Relaxed structures: Ni3Sr on amorphous HfO2

The learned potential PET-MAD made the oxide and the electrode by melting and quenching. DFT then relaxed the atoms toward forces of 0.1 eV/Å.

A periodic stack of oxide and electrode (Hf42Ni41O84Sr14), relaxed in r2SCAN:
181
Lattice="10.5 0 0 0 10.5 0 0 0 24.7076" pbc="T T T"
Hf 4.177 5.976 0.085
Hf 5.654 0.41 0.343
O 8.954 3.196 0.408
O 1.402 2.382 0.781
O 7.165 9.465 0.888
Hf 7.124 7.299 1.059
O 0.39 7.954 1.116
O 0.682 4.866 1.384
O 9.33 0.875 1.504
O 3.54 4.42 1.476
O 5.662 6.016 1.596
O 3.269 7.123 1.564
O 2.135 10.228 1.632
Hf 0.145 9.841 2.004
O 4.895 9.873 1.952
O 6.324 1.611 2.14
O 8.838 6.724 2.255
Hf 1.994 3.491 2.387
Hf 8.772 2.589 2.595
Hf 0.418 6.428 2.592
Hf 3.31 8.936 2.672
Hf 4.163 5.675 3.035
O 6.765 7.984 2.962
Hf 6.96 10.012 3.004
O 9.046 9.241 3.182
O 0.087 3.101 3.328
O 1.348 8.092 3.41
O 2.167 5.226 3.523
O 3.127 2.181 3.579
Hf 5.191 2.191 3.743
O 5.354 4.226 3.823
O 0.489 0.204 3.896
O 8.209 1.128 3.866
O 8.098 3.867 3.984
O 4.269 7.42 4.039
Hf 8.401 7.474 4.156
O 5.486 0.288 4.346
O 9.999 5.987 4.395
O 2.892 9.846 4.498
Hf 1.93 1.131 5.065
O 7.484 9.377 5.064
Hf 9.316 0.049 5.173
Hf 10.082 3.99 5.268
O 6.933 6.52 5.284
Hf 1.471 8.575 5.389
Hf 6.723 4.437 5.53
O 9.878 8.507 5.639
O 0.031 1.943 5.745
O 6.047 2.41 5.66
Hf 4.8 7.206 5.984
O 4.649 5.107 6.213
Hf 6.222 0.258 6.253
O 2.771 2.4 6.408
O 2.783 7.469 6.381
O 8.565 4.122 6.529
O 1.046 4.56 6.559
O 1.417 10.228 6.561
O 5.4 8.936 6.708
O 8.135 0.554 6.819
Hf 2.978 4.244 7.17
Sr 7.783 8.112 7.472
Ni 5.707 5.478 7.902
Sr 1.098 1.645 8.162
Sr 7.558 2.563 8.347
Sr 3.131 8.72 8.497
Sr 10.265 5.421 8.621
Ni 5.052 0.575 9.078
Ni 3.854 2.596 9.492
Ni 7.391 5.59 9.52
Ni 4.035 5.653 9.509
Ni 2.199 4.247 9.667
Ni 5.787 7.275 9.755
Ni 6.669 9.564 9.832
Ni 5.615 4.054 9.97
Ni 8.186 7.726 10.339
Ni 3.092 0.551 10.524
Ni 2.145 6.462 10.453
Ni 9.899 3.191 10.827
Ni 4.579 9.277 10.777
Sr 9.734 10.409 10.793
Ni 1.715 2.386 10.956
Ni 7.682 3.797 11.222
Ni 0.171 7.497 11.191
Ni 8.959 5.828 11.408
Ni 2.291 8.84 11.425
Ni 0.752 4.928 11.638
Ni 6.383 5.748 11.626
Ni 4.197 7.091 11.56
Sr 5.976 1.248 11.742
Ni 6.434 8.22 11.874
Ni 1.726 0.484 12.453
Sr 3.754 4.01 12.473
Ni 8.787 8.208 12.614
Ni 2.063 6.784 12.73
Ni 8.628 2.156 12.845
Ni 0.53 2.656 12.924
Ni 9.405 4.342 13.103
Ni 0.684 8.869 13.234
Ni 8.006 10.292 13.346
Ni 7.042 4.141 13.423
Ni 10.253 6.569 13.411
Ni 10.164 0.51 13.574
Ni 7.821 6.317 13.647
Ni 5.415 6.534 13.576
Sr 3.854 9.086 13.906
Ni 1.35 4.773 14.039
Ni 6.877 8.401 14.132
Ni 3.401 5.946 14.621
Ni 1.43 7.123 14.909
Sr 1.798 1.569 15.367
Sr 7.23 1.762 15.421
Sr 9.305 8.995 15.789
Sr 9.784 5.01 15.919
Ni 2.802 4.135 16.093
Sr 5.992 6.653 16.473
O 5.888 1.844 17.509
O 8.646 0.33 17.785
Hf 4.433 3.224 17.917
O 0.257 5.341 18.19
O 6.31 9.221 18.156
O 7.978 6.855 18.375
Hf 1.521 3.799 18.54
Hf 6.81 0.516 18.706
O 3.245 4.805 18.732
O 5.227 6.918 18.679
Hf 10.365 0.341 18.829
O 3.132 2.188 18.989
O 0.117 2.324 19.021
O 5.712 4.274 19.331
O 1.853 10.25 19.292
Hf 9.517 6.222 19.452
O 10.198 8.694 19.504
Hf 6.686 7.926 19.614
Hf 4.357 5.834 20.05
O 7.625 1.862 20.099
O 8.923 4.369 20.092
O 5.299 0.676 20.259
Hf 1.636 8.468 20.317
Hf 3.338 0.712 20.409
O 2.59 6.707 20.483
O 7.446 9.748 20.534
Hf 7.076 3.695 20.616
O 1.293 3.841 20.709
O 10.001 0.601 20.816
O 8.287 7.287 21.009
Hf 10.093 2.696 21.132
O 0.192 6.514 21.107
O 3.38 9.274 21.079
O 5.362 7.389 21.218
Hf 9.262 9.153 21.519
O 3.813 4.63 21.648
Hf 6.829 0.839 21.905
O 5.807 2.697 22.032
Hf 1.778 5.409 21.964
O 0.831 9.017 21.988
O 2.897 1.511 22.202
O 7.332 4.967 22.164
O 8.338 2.503 22.377
O 10.079 4.333 22.543
Hf 9.058 6.176 22.677
Hf 4.396 8.442 22.708
O 8.385 10.389 22.858
Hf 4.036 3.109 22.985
O 5.521 10.151 23.071
O 0.332 1.98 23.212
O 2.988 6.91 23.27
O 9.434 8.049 23.279
O 2.337 4.134 23.601
O 0.577 6.127 23.678
Hf 7.26 3.833 23.825
O 2.782 9.416 23.83
Hf 1.007 8.15 23.922
O 5.304 4.283 24.139
Hf 2.078 0.79 24.224
Hf 9.188 1.159 24.186
O 7.01 1.654 24.217
O 5.477 7.46 24.208
Hf 0.44 3.912 24.358
O 8.001 5.751 24.439
O 0.268 10.2 24.51
O 3.999 1.571 24.568

A periodic stack of oxide and electrode (Hf42Ni41O84Sr14), relaxed in r2SCAN:
181
Lattice="10.5 0 0 0 10.5 0 0 0 24.7118" pbc="T T T"
Hf 5.703 3.271 0
O 9.655 7.982 0.206
Hf 7.797 0.268 0.359
O 4.796 1.464 0.476
O 7.439 2.195 0.744
O 1.29 5.855 0.767
Hf 2.746 7.602 0.755
O 4.029 9.255 0.92
O 3.816 3.666 1.408
O 9.56 10.381 1.394
Hf 5.725 8.384 1.504
O 2.492 0.985 1.639
O 7.123 6.778 1.669
O 9.707 3.324 1.841
O 4.271 6.792 1.828
Hf 0.525 1.452 1.865
O 6.139 4.02 1.952
O 1.499 8.447 1.975
O 6.705 10.178 1.985
Hf 10.086 8.459 2.262
Hf 4.07 1.909 2.407
Hf 0.457 4.961 2.4
Hf 7.822 3.025 2.618
O 9.631 6.459 2.594
Hf 4.347 5.035 2.774
O 1.392 3.06 2.929
O 2.319 5.549 3.356
O 0.502 0.434 3.637
O 6.05 8.307 3.588
O 8.46 1.433 3.667
O 5.826 1.516 3.695
Hf 7.416 6.685 3.689
O 8.533 8.604 3.678
O 8.05 4.583 3.927
O 3.328 0.764 4.017
O 3.914 3.338 4.099
Hf 6.981 10.163 4.06
O 5.589 5.654 4.303
O 0.58 8.296 4.278
O 0.304 4.922 4.707
Hf 1.951 3.632 4.781
Hf 1.938 10.097 4.942
Hf 1.669 6.709 5.145
Hf 9.773 1.172 5.264
Hf 4.647 1.435 5.441
O 2.949 8.309 5.383
O 8.316 6.756 5.563
Hf 9.525 8.415 5.646
O 8.412 10.196 5.608
O 1.27 2.048 5.71
O 5.7 10.217 5.713
Hf 8.668 4.581 5.898
O 2.817 5.185 5.979
O 9.081 2.719 6.235
Hf 4.971 5.1 6.251
O 0.356 10.113 6.258
O 3.275 0.213 6.459
O 0.425 7.126 6.6
O 5.31 7.081 6.68
O 4.587 2.98 6.76
O 6.904 4.652 6.814
Hf 4.297 8.826 6.835
Sr 2.469 1.736 8.166
Sr 7.474 6.907 8.257
Ni 4.563 6.645 8.485
Sr 1.114 5.815 8.651
Sr 10.405 9.558 8.771
Ni 2.985 8.433 9.056
Sr 5.695 3.697 9.195
Ni 3.466 6.502 10.474
Sr 5.112 9.306 10.549
Sr 9.102 2.563 10.647
Ni 2.589 4.065 10.649
Ni 2.125 10.01 10.612
Ni 5.765 6.101 10.703
Ni 1.335 7.781 10.8
Ni 1.439 1.729 10.945
Ni 8.114 5.519 10.957
Ni 9.474 7.741 11.06
Ni 8.127 9.744 11.139
Ni 10.34 5.623 11.58
Ni 7.252 7.602 11.568
Ni 10.47 9.932 11.763
Ni 4.307 4.903 12.083
Sr 3.995 1.962 12.184
Ni 2.078 5.979 12.214
Ni 1.03 3.705 12.272
Ni 6.71 4.507 12.52
Ni 2.78 8.311 12.541
Ni 8.662 0.639 12.928
Ni 6.458 10.394 12.939
Ni 1.976 0.01 12.956
Ni 0.291 1.609 12.997
Ni 0.339 7.788 13.094
Ni 8.66 6.288 13.195
Ni 8.548 8.712 13.222
Ni 9.134 3.846 13.28
Ni 7.123 2.326 13.453
Ni 4.291 9.826 13.586
Ni 0.383 5.43 13.884
Sr 5.279 7.052 13.859
Ni 2.763 4.614 13.961
Ni 4.997 3.761 14.093
Ni 10.306 10.009 14.227
Ni 2.144 6.865 14.442
Ni 0.846 3.267 14.597
Ni 5.266 1.497 14.713
Ni 9.362 1.907 14.812
Ni 1.945 9.085 14.766
Ni 3.118 2.587 15.072
Ni 1.242 1.037 15.208
Ni 3.406 0.333 15.391
Sr 7.376 10.279 15.62
Sr 7.217 4.03 15.842
Sr 9.89 7.325 15.949
Sr 2.354 5.033 16.93
Hf 4.293 1.972 17.296
Sr 2.759 9.184 17.788
O 6.184 2.621 18.077
O 2.649 2.897 18.118
O 7.431 10.419 18.053
O 9.709 2.939 18.422
O 4.321 0.427 18.536
O 0.266 5.53 18.543
O 5.111 5.067 18.556
O 4.999 8.285 18.627
O 1.06 0.244 18.819
Hf 8.015 1.76 18.791
Hf 1.018 2.184 18.934
O 2.65 6.596 18.876
Hf 8.942 4.908 19.002
O 7.777 6.561 19.024
Hf 5.914 9.982 19.222
Hf 4.471 6.622 19.567
O 9.991 8.056 19.594
Hf 5.66 3.761 19.968
O 7.793 3.49 20.079
Hf 0.978 6.609 20.104
O 9.295 0.899 20.266
O 6.676 1.13 20.308
O 1.96 8.518 20.398
Hf 0.139 9.812 20.357
O 4.254 2.589 20.616
Hf 8.265 7.541 20.698
O 6.676 8.923 20.816
O 1.337 2.535 20.851
O 4.125 5.089 21.005
O 9.326 5.713 20.958
O 6.485 5.224 21.322
O 1.645 5.323 21.46
O 4.535 7.547 21.564
Hf 2.991 3.51 21.816
O 9.222 9.109 21.817
Hf 7.872 1.342 21.959
O 1.035 10.396 22.074
O 9.331 2.865 22.271
Hf 2.71 8.375 22.277
Hf 8.114 4.479 22.353
O 0.676 7.561 22.454
O 7.43 7.209 22.583
Hf 0.582 1.919 22.788
O 6.816 2.856 22.785
Hf 5.104 5.847 22.778
Hf 5.98 8.891 22.794
O 4.108 9.745 22.888
O 2.803 1.781 22.984
O 6.719 0.236 23.195
O 1.238 3.726 23.385
O 4.325 4.109 23.417
Hf 0.908 5.679 23.427
O 9.22 0.586 23.464
O 2.897 6.683 23.535
Hf 10.385 9.314 23.497
O 9.352 5.488 23.726
O 6.779 5.06 24.011
O 1.924 9.088 24.12
O 5.394 7.364 24.157
Hf 3.08 0.425 24.405
Hf 7.927 6.812 24.513
O 0.917 0.984 24.577
O 7.18 8.825 24.652

A periodic stack of oxide and electrode (Hf42Ni41O84Sr14), relaxed in r2SCAN:
181
Lattice="10.5 0 0 0 10.5 0 0 0 24.5987" pbc="T T T"
Hf 3.735 0.254 0.078
O 5.988 0.75 0.281
O 1.726 1.036 0.262
Hf 0.752 4.148 0.638
Hf 6.506 9.261 0.638
O 6.827 5.045 0.827
O 9.506 5.291 0.804
O 4.335 5.75 0.935
O 1.687 6.028 1.047
O 7.682 2.507 1.103
O 10.239 9.419 1.163
O 2.715 9.35 1.342
Hf 1.213 8.101 1.414
Hf 0.009 0.95 1.477
O 7.742 7.565 1.516
O 4.902 2.907 1.644
O 10.148 3.005 1.846
O 2.304 3.7 1.884
O 5.271 8.314 2.003
O 4.258 0.516 2.092
Hf 8.379 4.115 2.228
Hf 5.939 6.43 2.184
Hf 6.305 1.505 2.416
O 7.234 10.183 2.373
O 1.467 1.285 2.749
Hf 2.93 5.445 2.834
Hf 8.813 8.902 2.915
O 2.515 7.651 3.146
O 0.019 7.785 3.13
Hf 3.814 9.278 3.187
O 9.734 0.211 3.32
Hf 3.319 2.1 3.302
O 7.039 5.316 3.516
O 7.638 2.664 3.57
O 9.502 4.926 3.747
O 4.642 6.271 3.715
O 3.899 3.939 3.923
O 5.185 1.508 4.114
O 1.611 5.475 4.301
O 2.739 10.499 4.365
O 8.173 7.992 4.534
Hf 0.759 0.705 4.582
Hf 1.147 7.523 4.876
O 5.081 9.158 4.856
O 1.903 2.564 4.954
Hf 8.33 6.021 5.091
Hf 0.283 4.111 5.189
Hf 5.228 4.736 5.201
O 10.015 2.132 5.39
O 7.518 0.462 5.455
O 0.549 9.411 5.55
Hf 7.99 2.375 5.554
O 10.186 6.585 5.834
Hf 5.555 0.399 6.045
O 6.288 3.327 6.003
O 6.376 6.283 5.986
O 2.87 7.602 6.119
O 8.867 4.276 6.167
Hf 4.95 7.778 6.281
O 3.896 1.417 6.442
O 4.022 4.595 6.817
Sr 8.737 9.321 6.811
Hf 2.757 2.942 6.899
O 1.126 4.272 6.955
Sr 2.497 9.941 7.261
Sr 2.36 6.063 8.139
Ni 5.479 9.335 8.118
Ni 6.909 0.8 8.42
Sr 5.712 3.511 8.508
Sr 10.048 3.242 8.555
Ni 2.33 1.913 9.05
Ni 0.405 0.496 9.393
Ni 4.643 0.912 9.366
Ni 8.638 10.322 9.72
Ni 2.094 4.1 10.307
Ni 6.284 9.992 10.28
Sr 9.828 7.355 10.413
Sr 5.8 6.953 10.701
Ni 3.574 2.392 10.907
Sr 2.736 9.508 10.919
Ni 1.204 1.988 11.078
Sr 7.939 2.226 11.469
Ni 10.137 0.104 11.551
Ni 2.136 6.062 11.736
Ni 0.275 4.23 11.838
Ni 7.936 9.505 11.844
Ni 5.046 0.827 11.862
Ni 5.615 9.149 12.551
Ni 2.418 3.696 12.709
Ni 4.859 3.045 12.793
Ni 4.214 5.312 12.794
Ni 2.827 1.427 12.978
Ni 8.124 6.732 12.966
Ni 9.767 8.564 12.987
Ni 10.44 6.222 13.085
Ni 0.348 2.025 13.171
Ni 6.495 4.855 13.166
Ni 3.791 7.556 13.248
Ni 8.801 4.495 13.29
Ni 1.502 7.951 13.387
Ni 1.039 10.248 13.443
Ni 6.873 0.426 13.572
Ni 3.326 9.811 13.75
Ni 9.197 0.281 13.812
Ni 5.969 7.046 13.776
Ni 2.14 5.729 13.987
Ni 6.837 2.731 14.104
Ni 0.462 4.107 14.239
Ni 7.659 8.77 14.152
Ni 4.814 1.092 14.322
Ni 9.073 2.525 14.536
Ni 5.32 9.192 14.769
Ni 10.216 9.078 15.089
Sr 4.395 4.116 15.466
Sr 9.033 6.25 15.823
Sr 1.449 1.376 15.861
Sr 2.653 7.928 16.082
Sr 7.323 0.408 16.514
O 1.281 10.136 17.835
O 4.596 4.248 17.905
O 9.679 4.718 17.991
O 1.161 6.765 18.023
O 7.004 6.208 18.105
O 3.913 7.729 18.247
O 1.56 2.745 18.3
O 7.142 2.537 18.472
Hf 1.109 4.755 18.529
O 9.209 8.429 18.642
O 6.442 9.477 18.669
Hf 7.912 4.546 18.834
Hf 0.651 8.446 18.878
Hf 4.554 5.949 19.036
Hf 5.109 2.695 19.105
Hf 4.539 9.388 19.225
O 3.802 0.924 19.338
Hf 1.414 1.04 19.311
Hf 7.488 7.814 19.343
O 9.938 0.946 19.666
O 2.879 5.316 19.883
O 6.009 4.556 20.015
O 2.14 9.486 20.145
Hf 8.062 1.505 20.188
O 5.503 7.378 20.234
O 8.367 5.979 20.386
O 0.56 4.526 20.51
O 8.387 3.37 20.61
O 6.017 1.635 20.703
O 3.973 3.12 20.812
O 0.429 7.665 20.823
O 7.55 8.637 21.235
O 4.855 9.753 21.208
O 1.862 1.913 21.255
Hf 4.113 1.204 21.564
Hf 2.324 4.062 21.611
Hf 10.116 5.974 21.656
Hf 7.05 4.521 21.784
Hf 1.834 8.702 22.041
O 8.201 0.761 22.054
Hf 5.598 8.078 22.211
O 3.595 7.481 22.291
O 0.189 9.957 22.436
O 1.449 5.763 22.644
Hf 8.789 9.262 22.694
O 2.733 10.454 22.741
O 8.762 4.93 22.843
O 6.257 6.023 22.798
Hf 0.983 1.299 23.052
O 9.513 7.371 23.141
O 6.548 3.188 23.215
O 3.68 4.608 23.206
O 1.205 3.35 23.393
O 4.132 1.971 23.497
O 7.119 8.104 23.666
Hf 7.731 1.568 23.938
Hf 2.969 6.396 23.891
O 1.685 8.011 23.983
O 4.837 9.154 23.972
O 9.786 1.649 24.161
Hf 8.097 6.307 24.241
O 8.208 10.145 24.389
Hf 5.064 3.822 24.523

A periodic stack of oxide and electrode (Hf42Ni41O84Sr14), relaxed in r2SCAN:
181
Lattice="10.5 0 0 0 10.5 0 0 0 24.7922" pbc="T T T"
O 4.935 0.534 0.046
Hf 3.351 1.846 0.071
O 9.569 0.594 0.165
Hf 5.74 4.624 0.221
O 9.064 8.688 0.341
O 1.362 1.698 0.448
Hf 3.339 7.527 0.647
Hf 7.48 7.473 0.87
O 7.262 0.178 1.152
O 4.353 5.904 1.187
O 9.321 6.207 1.221
O 8.945 3.22 1.342
O 1.654 6.6 1.51
O 3.126 9.398 1.451
O 5.453 8.152 1.566
O 5.52 3.232 1.883
O 6.866 5.678 1.933
Hf 5.169 10.171 1.855
O 0.694 10.009 1.986
O 3.597 1.398 2.121
Hf 7.27 2.132 2.086
Hf 9.184 9.881 2.208
Hf 8.741 4.904 2.678
O 7.826 8.42 2.68
O 2.108 3.825 2.878
Hf 5.178 6.243 3.092
Hf 2.319 0.009 3.203
O 8.791 1.058 3.186
O 6.099 0.923 3.256
Hf 1.883 5.807 3.387
Hf 3.963 3.175 3.46
O 3.378 7.181 3.527
O 7.648 3.438 3.615
O 4.264 9.938 3.805
O 10.377 4.566 3.898
O 8.331 6.138 4.205
O 2.353 1.692 4.312
O 5.355 4.669 4.267
O 9.572 9.316 4.281
O 0.687 6.838 4.73
O 5.729 7.566 4.652
Hf 7.749 8.046 4.671
Hf 1.114 3.21 4.827
O 1.926 9.336 4.845
Hf 5.593 0.526 5.223
O 2.654 4.602 5.216
Hf 3.829 8.393 5.195
Hf 8.921 0.603 5.25
O 4.833 2.398 5.289
Hf 6.643 3.621 5.424
O 10.329 1.914 5.605
O 7.207 9.779 5.572
O 7.279 1.734 5.778
Hf 9.698 5.686 5.808
Hf 0.404 8.504 6.046
O 8.906 7.577 6.269
O 8.11 4.582 6.378
O 4.538 9.815 6.46
O 0.538 4.283 6.567
O 2.979 7.353 6.616
O 9.799 10.075 6.811
Hf 2.147 5.574 7.089
O 0.461 6.755 7.329
Sr 0.272 1.451 8.172
Sr 4.224 2.639 8.44
Sr 7.997 9.202 8.456
Sr 7.749 4.096 8.681
Sr 3.553 8.735 8.678
Ni 3.119 5.359 9.422
Sr 0.157 6.793 9.91
Ni 5.454 5.291 9.966
Ni 7.737 1.445 10.068
Ni 1.028 9.78 10.379
Ni 1.951 3.715 10.539
Ni 5.6 0.467 10.604
Ni 5.981 2.87 10.76
Ni 7.477 6.09 10.829
Ni 9.737 0.627 10.947
Ni 1.524 1.554 10.99
Ni 3.86 1.974 11.254
Ni 3.143 10.229 11.346
Ni 4.031 4.28 11.438
Ni 7.726 10.02 11.361
Sr 9.485 3.566 11.821
Ni 2.221 5.783 11.825
Sr 4.987 7.682 11.946
Ni 1.735 8.243 12.047
Ni 9.915 9.022 12.02
Ni 7.996 7.846 12.12
Ni 6.332 4.593 12.213
Ni 7.007 1.519 12.422
Ni 1.023 0.058 12.715
Ni 4.961 0.314 12.877
Ni 0.117 6.697 13.075
Ni 2.837 1.36 13.23
Ni 8.178 5.839 13.22
Ni 4.958 2.834 13.299
Ni 4.047 5.248 13.517
Ni 7.189 9.717 13.58
Ni 3.023 9.475 13.727
Ni 2.476 7.012 13.869
Ni 7.278 3.315 14.041
Ni 9.04 8.091 14.191
Ni 0.727 8.78 14.199
Sr 1.831 3.799 14.27
Ni 6.165 5.351 14.401
Ni 6.812 7.552 14.441
Ni 6.229 1.201 14.649
Sr 9.351 0.995 14.744
Ni 5.186 9.287 14.714
Ni 4.594 7.002 14.964
Ni 3.983 0.814 15.149
Ni 1.656 0.415 15.166
Sr 8.732 5.424 16.002
Sr 5.179 3.496 16.487
Sr 2.599 8.476 16.649
Sr 7.28 9.477 16.827
Ni 2.523 0.972 17.278
O 9.044 1.038 17.343
O 0.582 8.728 18.148
Hf 0.299 0.223 18.222
O 8.151 4.241 18.239
O 6.107 2.337 18.556
Hf 8.136 2.294 18.67
O 3.804 0.547 18.767
O 3.567 3.986 18.821
O 1.685 5.769 18.785
O 3.712 7.936 18.863
O 8.639 7.38 19.131
O 6.354 9.396 19.071
O 5.833 5.769 19.247
Hf 3.882 5.977 19.262
Hf 0.255 7.132 19.311
Hf 1.283 3.782 19.547
O 10.146 2.48 19.582
O 9.04 10.182 19.575
Hf 4.435 2.308 19.699
Hf 7.757 5.573 19.774
Hf 4.487 9.505 19.797
O 9.934 5.279 20.1
O 0.916 0.302 20.238
O 2.457 2.378 20.37
Hf 7.724 8.84 20.398
O 7.815 1.781 20.657
O 0.874 7.716 21.008
Hf 9.661 0.851 21.16
O 3.502 6.156 21.215
O 4.444 0.744 21.29
O 7.393 6.987 21.318
O 5.084 3.278 21.448
O 1.359 4.381 21.505
O 7.88 4.413 21.474
O 5.754 8.865 21.501
O 3.114 9.26 21.48
Hf 2.288 0.789 21.673
Hf 9.897 4.662 22.102
O 8.635 9.772 22.075
Hf 6.875 2.764 22.236
Hf 2.355 7.544 22.262
O 9.359 2.568 22.733
Hf 3.287 4.351 22.652
Hf 6.005 7.048 22.748
O 0.516 0.431 22.772
O 2.635 2.431 22.929
O 9.879 6.422 22.927
O 6.606 0.785 22.951
Hf 4.862 10.044 22.969
O 5.071 5.322 23.107
O 4.174 8.02 23.565
O 2.867 0.068 23.685
O 2.356 5.956 23.661
Hf 7.981 10.178 23.95
O 6.642 8.687 23.991
O 1.431 8.218 24.132
O 6.899 3.198 24.212
O 0.256 4.386 24.172
O 7.043 6.153 24.224
O 3.942 3.693 24.543
Hf 10.124 2.58 24.649
Hf 1.024 10.176 24.634
Hf 0.335 6.358 24.656

A periodic stack of oxide and electrode (Hf42Ni41O84Sr14), relaxed in r2SCAN:
181
Lattice="10.5 0 0 0 10.5 0 0 0 24.5223" pbc="T T T"
Hf 6.428 3.314 0.143
Hf 4.792 9.36 0.191
O 8.307 4.546 0.403
Hf 1.558 0.622 0.527
Hf 0.203 7.817 0.801
Hf 8.075 0.39 0.942
O 10.035 1.221 0.951
O 6.246 1.538 1.158
O 9.142 9.089 1.448
O 1.345 9.373 1.499
O 7.365 6.628 1.59
O 2.571 4.549 1.771
O 1.74 6.958 1.842
O 6.586 9.499 1.822
O 10.275 3.778 1.861
O 4.056 8.819 2.018
O 6.487 3.99 2.076
O 9.84 6.341 2.097
O 1.563 1.618 2.377
Hf 8.327 4.874 2.502
O 8.257 1.546 2.78
Hf 1.149 5.298 2.914
Hf 8.252 7.971 2.903
O 4.447 0.799 2.998
Hf 10.156 2.094 3.006
Hf 6.055 2.289 3.177
Hf 2.391 8.411 3.183
Hf 5.397 9.606 3.522
Hf 2.843 1.611 3.899
O 7.9 6.154 4.028
O 9.889 8.212 4.04
O 4.377 3.063 4.105
O 9.705 4.095 4.112
O 2.001 10.152 4.17
O 1.89 3.75 4.397
O 1.582 6.742 4.352
O 7.153 8.867 4.378
O 4.077 8.371 4.466
O 7.148 3.544 4.59
O 6.316 0.926 4.712
O 0.272 1.609 4.935
Hf 8.313 5.173 5.72
Hf 0.087 7.558 5.72
O 2.924 1.42 5.902
Hf 0.395 3.5 5.86
Hf 3.668 3.775 5.896
Hf 1.214 0.007 6.149
Hf 7.061 2.241 6.136
O 4.22 5.64 6.123
O 10.287 5.505 6.221
O 1.896 8.499 6.26
Hf 7.512 9.052 6.366
O 9.885 9.518 6.408
O 8.467 7.212 6.542
Hf 3.898 7.574 6.457
O 8.874 3.196 6.591
O 5.577 8.753 6.654
O 5.29 2.855 6.931
O 1.993 3.829 7.011
O 7.385 0.468 7.126
Sr 4.57 0.489 7.708
Ni 1.933 8.851 8.257
Sr 9.21 0.664 8.763
Ni 1.722 0.627 8.942
Sr 5.62 4.479 8.932
Ni 3.576 7.324 8.9
Sr 9.234 7.073 9.158
Sr 1.235 3.842 9.287
Ni 1.609 7.197 10.015
Ni 5.332 7.13 10.255
Ni 0.841 9.378 10.264
Ni 7.108 8.648 10.453
Ni 2.999 2.016 10.614
Ni 3.401 5.725 10.562
Ni 7.237 6.167 11.049
Sr 3.694 9.525 11.02
Ni 0.785 1.127 11.083
Ni 9.191 2.583 11.229
Ni 1.137 5.497 11.528
Ni 9.399 9.869 11.464
Ni 4.965 2.99 11.591
Ni 7.302 3.912 11.639
Ni 0.113 7.692 11.827
Ni 9.384 5.329 11.919
Ni 2.926 4.034 12.08
Ni 5.21 5.298 12.116
Ni 8.317 7.897 12.236
Ni 0.633 3.231 12.28
Sr 6.88 0.628 12.426
Ni 5.946 7.628 12.465
Ni 0.932 9.764 12.776
Ni 9.882 1.216 13.04
Sr 2.75 6.94 13.094
Ni 8.891 3.533 13.443
Ni 7.559 5.703 13.373
Sr 2.901 1.605 13.558
Ni 6.28 3.726 13.714
Ni 9.247 9.384 13.833
Ni 0.523 4.931 13.895
Ni 9.632 6.865 13.86
Ni 4.078 4.37 14.185
Ni 7.274 7.973 14.348
Ni 4.832 8.532 14.334
Ni 5.514 6.227 14.382
Ni 2.661 9.364 14.635
Ni 0.32 2.706 14.717
Ni 0.512 0.267 14.891
Ni 0.588 8.358 14.877
Ni 2.164 3.926 15.373
Sr 8.427 1.566 15.877
Sr 4.721 0.177 16.342
Sr 9.107 5.441 16.349
Ni 1.677 1.814 16.408
Sr 2.782 6.662 16.363
O 7.411 3.6 17.031
Hf 1.268 9.656 16.997
Sr 5.144 4.228 17.401
O 2.587 0.574 17.581
O 1.214 5.658 17.97
Hf 1.35 3.644 18.068
O 9.887 3.713 18.246
O 5.17 1.885 18.26
O 2.297 8.089 18.403
O 10.41 9.127 18.467
O 8.016 1.147 18.575
O 5.338 6.933 18.636
O 9.066 6.774 18.739
Hf 8.14 3.257 18.79
O 7.125 9.18 18.754
O 4.472 9.999 18.782
O 3.179 3.692 19.175
Hf 0.522 7.111 19.159
Hf 3.292 1.403 19.277
Hf 6.121 0.477 19.389
Hf 4.084 8.175 19.45
O 7.171 4.984 19.537
Hf 8.92 9.919 19.508
O 1.335 2.079 19.65
Hf 7.236 7.155 19.563
O 4.764 1.282 20.769
O 7.889 2.872 20.788
O 1.032 5.341 20.79
O 8.415 8.418 20.815
O 2.426 10.383 20.846
O 9.79 0.519 20.946
O 7.272 0.187 21.025
Hf 2.899 4.539 21.05
O 3.187 7.246 21.037
O 5.416 8.556 21.029
O 4.863 5.023 21.077
O 0.535 7.84 21.089
Hf 1.043 1.337 21.512
Hf 6.86 4.514 21.523
O 6.807 6.669 21.62
O 2.764 2.722 21.966
Hf 8.315 1.496 22.226
Hf 2.012 8.746 22.183
Hf 7.062 9.013 22.244
O 8.681 5.127 22.402
Hf 10.453 6.19 22.412
Hf 4.76 6.762 22.397
O 10.124 2.45 22.502
O 6.288 2.615 22.622
Hf 4.526 1.569 22.781
O 3.232 5.444 22.978
O 1.141 10.413 23.13
O 5.644 10.423 23.165
O 3.677 8.321 23.392
O 6.04 5.142 23.519
O 8.21 10.245 23.47
O 1.149 7.534 23.559
O 9.21 7.364 23.732
O 0.637 4.901 23.815
O 6.148 7.883 23.81
O 8.167 2.216 24.187
Hf 7.59 6.33 24.154
O 4.378 3.068 24.29
O 3.514 0.45 24.41
O 1.483 2.55 24.367
Hf 9.993 3.264 24.371
Hf 2.661 4.15 24.42
